Relaxed structures: P63/mmc Mg(0001) on P63/mmc MoSe2(0001)

13 cells of Mg(0001) on 12 of MoSe2(0001), with [7-5-20] along [1-100]; the film is strained by +1.2% and +1.2% in the plane and −0.5% along its normal. The learned potential PET-MAD placed the film on the substrate, for up to three pairs of terminations. DFT then relaxed up to 6 Å on each side of the interface, with the rest of the substrate held and the rest of the film rigid, and the same atoms of each slab alone.

The interface (Mg65Mo48Se96), relaxed in r2SCAN+rVV10:
209
Lattice="0 11.466 0 -9.9299 -5.733 0 0 0 50.4" pbc="T T F"
Se -9.925 -1.911 7.245
Se -6.615 -1.911 7.245
Se -8.27 0.955 7.245
Se -4.96 0.955 7.245
Se -1.65 0.955 7.245
Se -9.925 3.822 7.245
Se -6.615 3.822 7.245
Se -3.305 3.822 7.245
Se -8.27 6.688 7.245
Se -4.96 6.688 7.245
Se -1.65 6.688 7.245
Se -3.305 9.555 7.245
Mo -9.927 -3.823 8.9
Mo -8.272 -0.956 8.9
Mo -4.962 -0.956 8.9
Mo -9.927 1.91 8.9
Mo -6.617 1.91 8.9
Mo -3.307 1.91 8.9
Mo -8.272 4.777 8.9
Mo -4.962 4.777 8.9
Mo -1.652 4.777 8.9
Mo -6.617 7.643 8.9
Mo -3.307 7.643 8.9
Mo -1.652 10.51 8.9
Se -9.928 -1.912 10.549
Se -6.617 -1.912 10.549
Se -8.273 0.954 10.549
Se -4.963 0.954 10.549
Se -1.653 0.954 10.549
Se -9.928 3.821 10.549
Se -6.617 3.821 10.549
Se -3.308 3.821 10.549
Se -8.273 6.687 10.549
Se -4.963 6.687 10.549
Se -1.653 6.687 10.549
Se -3.308 9.554 10.549
Se -6.62 -3.822 13.833
Se -8.275 -0.955 13.833
Se -4.965 -0.956 13.833
Se -1.655 -0.956 13.833
Se -6.62 1.911 13.833
Se -3.31 1.911 13.833
Se 0 1.911 13.833
Se -8.275 4.778 13.833
Se -4.965 4.777 13.833
Se -1.655 4.777 13.833
Se -3.31 7.644 13.833
Se 0 7.644 13.833
Mo -8.275 -4.777 15.493
Mo -6.62 -1.911 15.493
Mo -3.31 -1.911 15.493
Mo -8.275 0.956 15.493
Mo -4.965 0.956 15.493
Mo -1.655 0.956 15.493
Mo -6.62 3.822 15.493
Mo -3.31 3.822 15.493
Mo 0 3.822 15.493
Mo -4.965 6.688 15.493
Mo -1.655 6.688 15.493
Mo 0 9.555 15.493
Se -6.62 -3.822 17.152
Se -8.275 -0.955 17.152
Se -4.965 -0.956 17.152
Se -1.655 -0.956 17.152
Se -6.62 1.911 17.152
Se -3.31 1.911 17.152
Se 0 1.911 17.152
Se -8.275 4.778 17.152
Se -4.965 4.777 17.152
Se -1.655 4.777 17.152
Se -3.31 7.644 17.152
Se 0 7.644 17.152
Se -8.275 -4.777 20.396
Se -6.62 -1.911 20.396
Se -3.31 -1.911 20.396
Se -8.275 0.956 20.396
Se -4.965 0.956 20.396
Se -1.655 0.956 20.396
Se -6.62 3.822 20.396
Se -3.31 3.822 20.396
Se 0 3.822 20.396
Se -4.965 6.688 20.396
Se -1.655 6.688 20.396
Se 0 9.555 20.396
Mo -6.62 -3.822 22.056
Mo -8.275 -0.955 22.056
Mo -4.965 -0.956 22.056
Mo -1.655 -0.956 22.056
Mo -6.62 1.911 22.056
Mo -3.31 1.911 22.056
Mo 0 1.911 22.056
Mo -8.275 4.778 22.056
Mo -4.965 4.777 22.056
Mo -1.655 4.777 22.056
Mo -3.31 7.644 22.056
Mo 0 7.644 22.056
Se -8.275 -4.777 23.715
Se -6.62 -1.911 23.715
Se -3.31 -1.911 23.715
Se -8.275 0.956 23.715
Se -4.965 0.956 23.715
Se -1.655 0.956 23.715
Se -6.62 3.822 23.715
Se -3.31 3.822 23.715
Se 0 3.822 23.715
Se -4.965 6.688 23.715
Se -1.655 6.688 23.715
Se 0 9.555 23.715
Se -8.278 -0.95 26.876
Se -4.96 -0.962 26.883
Se -6.619 1.91 26.881
Se -3.316 1.908 26.876
Se -0.003 1.911 26.861
Se -8.267 4.772 26.871
Se -4.96 4.785 26.885
Se -1.667 4.784 26.883
Se -6.606 7.649 26.877
Se -3.306 7.641 26.894
Se -0.006 7.636 26.885
Se -1.656 10.493 26.876
Mo -8.272 -4.772 28.513
Mo -6.625 -1.906 28.53
Mo -4.965 0.949 28.53
Mo -1.652 0.945 28.515
Mo -8.276 0.958 28.532
Mo -9.921 3.818 28.528
Mo -6.613 3.825 28.53
Mo -3.314 3.815 28.536
Mo -0.01 3.819 28.52
Mo -4.962 6.693 28.546
Mo -3.307 9.55 28.543
Mo -1.656 6.685 28.551
Se -6.638 -3.81 30.203
Se -8.294 -0.954 30.205
Se -4.978 -0.955 30.223
Se -9.916 1.921 30.225
Se -6.615 1.914 30.218
Se -3.303 1.887 30.205
Se -0.002 1.905 30.18
Se -8.265 4.793 30.195
Se -4.964 4.772 30.225
Se -1.658 4.758 30.216
Se -3.311 7.646 30.238
Se -1.639 10.511 30.202
Mg -6.965 -3.129 32.959
Mg -3.964 -2.182 32.963
Mg -9.219 -0.865 32.95
Mg -6.209 0.019 32.969
Mg -3.192 0.982 32.957
Mg -0.11 1.804 32.965
Mg -8.564 2.22 32.953
Mg -5.49 3.115 32.967
Mg -2.361 4.045 32.959
Mg -7.805 5.271 32.959
Mg -4.7 6.154 32.966
Mg -1.663 7.103 32.965
Mg -0.961 10.203 32.961
Mg -8.26 -4.4 35.559
Mg -7.469 -1.317 35.563
Mg -4.43 -0.404 35.565
Mg -1.399 0.481 35.561
Mg -9.788 0.883 35.562
Mg -6.742 1.781 35.568
Mg -3.692 2.697 35.563
Mg -0.616 3.554 35.56
Mg -9.048 3.976 35.559
Mg -5.99 4.869 35.566
Mg -2.921 5.756 35.566
Mg -5.192 7.951 35.564
Mg -2.155 8.839 35.566
Mg -6.992 -3.063 38.167
Mg -3.936 -2.181 38.167
Mg -9.283 -0.858 38.167
Mg -6.228 0.024 38.167
Mg -3.172 0.906 38.167
Mg -0.117 1.788 38.167
Mg -8.519 2.229 38.167
Mg -5.464 3.111 38.167
Mg -2.409 3.993 38.167
Mg -7.755 5.316 38.167
Mg -4.7 6.198 38.167
Mg -1.645 7.08 38.167
Mg -0.881 10.167 38.167
Mg -8.265 -4.388 40.75
Mg -7.501 -1.301 40.75
Mg -4.446 -0.419 40.75
Mg -1.391 0.463 40.75
Mg -9.793 0.904 40.75
Mg -6.737 1.786 40.75
Mg -3.682 2.668 40.75
Mg -0.627 3.55 40.75
Mg -9.029 3.991 40.75
Mg -5.974 4.873 40.75
Mg -2.918 5.755 40.75
Mg -5.21 7.96 40.75
Mg -2.154 8.842 40.75
Mg -6.993 -3.065 43.351
Mg -3.937 -2.183 43.351
Mg -9.284 -0.86 43.351
Mg -6.229 0.023 43.351
Mg -3.173 0.905 43.351
Mg -0.118 1.786 43.351
Mg -8.52 2.227 43.351
Mg -5.465 3.11 43.351
Mg -2.409 3.991 43.351
Mg -7.756 5.314 43.351
Mg -4.701 6.197 43.351
Mg -1.646 7.078 43.351
Mg -0.882 10.165 43.351

The strained slab of P63/mmc Mg(0001) alone (Mg65), relaxed in r2SCAN+rVV10:
65
Lattice="0 11.466 0 -9.9299 -5.733 0 0 0 24" pbc="T T F"
Mg -6.997 -3.062 6.821
Mg -3.942 -2.181 6.822
Mg -9.288 -0.856 6.819
Mg -6.234 0.025 6.819
Mg -3.178 0.907 6.821
Mg -0.123 1.789 6.821
Mg -8.524 2.231 6.818
Mg -5.468 3.112 6.819
Mg -2.414 3.995 6.822
Mg -7.76 5.316 6.821
Mg -4.705 6.199 6.821
Mg -1.649 7.082 6.819
Mg -0.886 10.168 6.82
Mg -8.268 -4.384 9.421
Mg -7.502 -1.296 9.421
Mg -4.448 -0.412 9.42
Mg -1.393 0.469 9.421
Mg -9.795 0.907 9.419
Mg -6.74 1.791 9.419
Mg -3.685 2.675 9.421
Mg -0.628 3.554 9.42
Mg -9.033 3.993 9.421
Mg -5.976 4.878 9.42
Mg -2.92 5.761 9.421
Mg -5.212 7.966 9.421
Mg -2.157 8.847 9.421
Mg -6.995 -3.062 11.999
Mg -3.939 -2.18 11.999
Mg -9.286 -0.857 11.999
Mg -6.231 0.025 11.999
Mg -3.176 0.907 11.999
Mg -0.12 1.789 11.999
Mg -8.523 2.23 11.999
Mg -5.467 3.112 11.999
Mg -2.412 3.994 11.999
Mg -7.759 5.317 11.999
Mg -4.703 6.199 11.999
Mg -1.648 7.081 11.999
Mg -0.884 10.168 11.999
Mg -8.268 -4.387 14.582
Mg -7.505 -1.3 14.582
Mg -4.449 -0.418 14.582
Mg -1.394 0.464 14.582
Mg -9.796 0.905 14.582
Mg -6.741 1.787 14.582
Mg -3.685 2.669 14.582
Mg -0.63 3.551 14.582
Mg -9.032 3.992 14.582
Mg -5.977 4.874 14.582
Mg -2.921 5.756 14.582
Mg -5.213 7.962 14.582
Mg -2.158 8.844 14.582
Mg -6.996 -3.063 17.182
Mg -3.94 -2.181 17.182
Mg -9.287 -0.858 17.182
Mg -6.232 0.024 17.182
Mg -3.177 0.906 17.182
Mg -0.121 1.788 17.182
Mg -8.523 2.229 17.182
Mg -5.468 3.111 17.182
Mg -2.413 3.993 17.182
Mg -7.76 5.316 17.182
Mg -4.704 6.198 17.182
Mg -1.649 7.08 17.182
Mg -0.885 10.167 17.182
